Relaxed structures: Fm-3m Cu(111) on P63mc ZnO(0001)A

7 cells of Cu(111) on 4 of ZnO(0001)A, with [12-3] along [11-20]; the film is strained by −3.2% and −3.2% in the plane and +1.9% along its normal. The learned potential PET-MAD placed the film on the substrate, for up to three pairs of terminations. DFT then relaxed up to 6 Å on each side of the interface, with the rest of the substrate held and the rest of the film rigid, and the same atoms of each slab alone.

The strained slab of Fm-3m Cu(111) alone (Cu42), relaxed in r2SCAN+rVV10:
42
Lattice="6.4641 0 0 -3.232 5.5981 0 0 0 24" pbc="T T F"
Cu 5.76 0.13 6.754
Cu 1.605 0.93 6.754
Cu 3.913 1.729 6.755
Cu -0.242 2.529 6.755
Cu 2.066 3.329 6.754
Cu -2.089 4.128 6.755
Cu 0.219 4.928 6.754
Cu 2.992 0.665 8.844
Cu 5.301 1.465 8.845
Cu 1.145 2.265 8.844
Cu 3.454 3.064 8.845
Cu -0.702 3.864 8.845
Cu 1.607 4.664 8.844
Cu -2.549 5.464 8.844
Cu 4.386 0.401 10.936
Cu 0.231 1.2 10.936
Cu 2.54 2 10.936
Cu -1.616 2.8 10.937
Cu 0.693 3.6 10.936
Cu 3.001 4.399 10.936
Cu -1.154 5.199 10.936
Cu 5.772 0.121 13.036
Cu 1.616 0.921 13.036
Cu 3.925 1.721 13.036
Cu -0.231 2.521 13.036
Cu 2.078 3.32 13.036
Cu -2.077 4.12 13.036
Cu 0.231 4.92 13.036
Cu 2.999 0.647 15.104
Cu 5.307 1.447 15.104
Cu 1.152 2.247 15.104
Cu 3.46 3.047 15.104
Cu -0.695 3.846 15.104
Cu 1.614 4.646 15.104
Cu -2.542 5.446 15.104
Cu 4.385 0.381 17.179
Cu 0.229 1.18 17.179
Cu 2.538 1.98 17.179
Cu 4.846 2.78 17.179
Cu 0.691 3.579 17.179
Cu 3 4.379 17.179
Cu -1.156 5.179 17.179

The interface (Cu42O36Zn36), relaxed in r2SCAN+rVV10:
114
Lattice="6.4641 0 0 -3.232 5.5981 0 0 0 48" pbc="T T F"
Zn -1.614 2.807 6.654
O 4.848 1.047 7.482
O -0.098 3.687 7.488
O 3.324 3.684 7.488
O 1.618 0.937 7.567
Zn 1.617 4.67 7.888
Zn 0.111 1.802 8.258
Zn 3.121 1.805 8.26
Zn -1.62 4.796 8.266
O 1.618 4.664 9.962
O -0.006 1.868 10.203
O 3.228 1.867 10.208
O -1.617 4.662 10.209
Zn 1.614 0.933 10.797
Zn 4.846 0.889 10.753
Zn 0.039 3.752 10.756
Zn 3.193 3.751 10.758
O 1.616 0.933 12.74
O 4.848 0.933 12.74
O 0 3.732 12.74
O 3.232 3.732 12.74
Zn 0 1.866 13.365
Zn 3.232 1.866 13.365
Zn -1.616 4.665 13.365
Zn 1.616 4.665 13.365
O 0 1.866 15.341
O 3.232 1.866 15.341
O -1.616 4.665 15.341
O 1.616 4.665 15.341
Zn 1.616 0.933 15.966
Zn 4.848 0.933 15.966
Zn 0 3.732 15.966
Zn 3.232 3.732 15.966
O 1.616 0.933 17.942
O 4.848 0.933 17.942
O 0 3.732 17.942
O 3.232 3.732 17.942
Zn 0 1.866 18.567
Zn 3.232 1.866 18.567
Zn -1.616 4.665 18.567
Zn 1.616 4.665 18.567
O 0 1.866 20.543
O 3.232 1.866 20.543
O -1.616 4.665 20.543
O 1.616 4.665 20.543
Zn 1.616 0.933 21.168
Zn 4.848 0.933 21.168
Zn 0 3.732 21.168
Zn 3.232 3.732 21.168
O 1.616 0.933 23.143
O 4.848 0.933 23.143
O 0 3.732 23.143
O 3.232 3.732 23.143
Zn 0 1.866 23.769
Zn 3.232 1.866 23.769
Zn -1.616 4.665 23.769
Zn 1.616 4.665 23.769
O -0.023 1.882 25.744
O 3.251 1.873 25.743
O -1.624 4.641 25.743
O 1.611 4.664 25.723
Zn 1.612 0.933 26.253
Zn 4.849 0.903 26.393
Zn 3.2 3.742 26.393
Zn 0.018 3.751 26.396
O 1.608 0.934 28.216
O 4.852 0.891 28.363
O 3.183 3.742 28.361
O 0.02 3.763 28.365
Zn 3.22 1.85 28.865
Zn 0.008 1.871 28.864
Zn -1.638 4.679 28.869
Cu 1.611 4.668 29.482
Cu 2.994 0.585 31.04
Cu 5.236 1.409 31.021
Cu 1.196 2.307 31.048
Cu 3.429 3.134 31.022
Cu -0.64 3.834 31.023
Cu -2.626 5.486 31.045
Cu 5.725 0.119 33.094
Cu 1.59 0.927 33.12
Cu 3.881 1.735 33.094
Cu -0.255 2.509 33.095
Cu 2.052 3.35 33.097
Cu -2.089 4.137 33.096
Cu 0.222 4.915 33.098
Cu 4.344 0.396 35.188
Cu 0.188 1.189 35.197
Cu 2.497 1.998 35.194
Cu 4.808 2.793 35.187
Cu 0.65 3.59 35.188
Cu 2.965 4.393 35.188
Cu -1.191 5.192 35.199
Cu 2.961 0.672 37.291
Cu 5.269 1.472 37.291
Cu 1.114 2.272 37.291
Cu 3.422 3.071 37.291
Cu -0.733 3.871 37.291
Cu 1.576 4.671 37.291
Cu -2.58 5.471 37.291
Cu 5.736 0.133 39.36
Cu 1.581 0.933 39.36
Cu 3.889 1.732 39.36
Cu -0.266 2.532 39.36
Cu 2.042 3.332 39.36
Cu -2.113 4.132 39.36
Cu 0.195 4.931 39.36
Cu 4.352 0.4 41.434
Cu 0.196 1.2 41.434
Cu 2.505 2 41.434
Cu 4.813 2.799 41.434
Cu 0.658 3.599 41.434
Cu 2.966 4.399 41.434
Cu -1.189 5.198 41.434
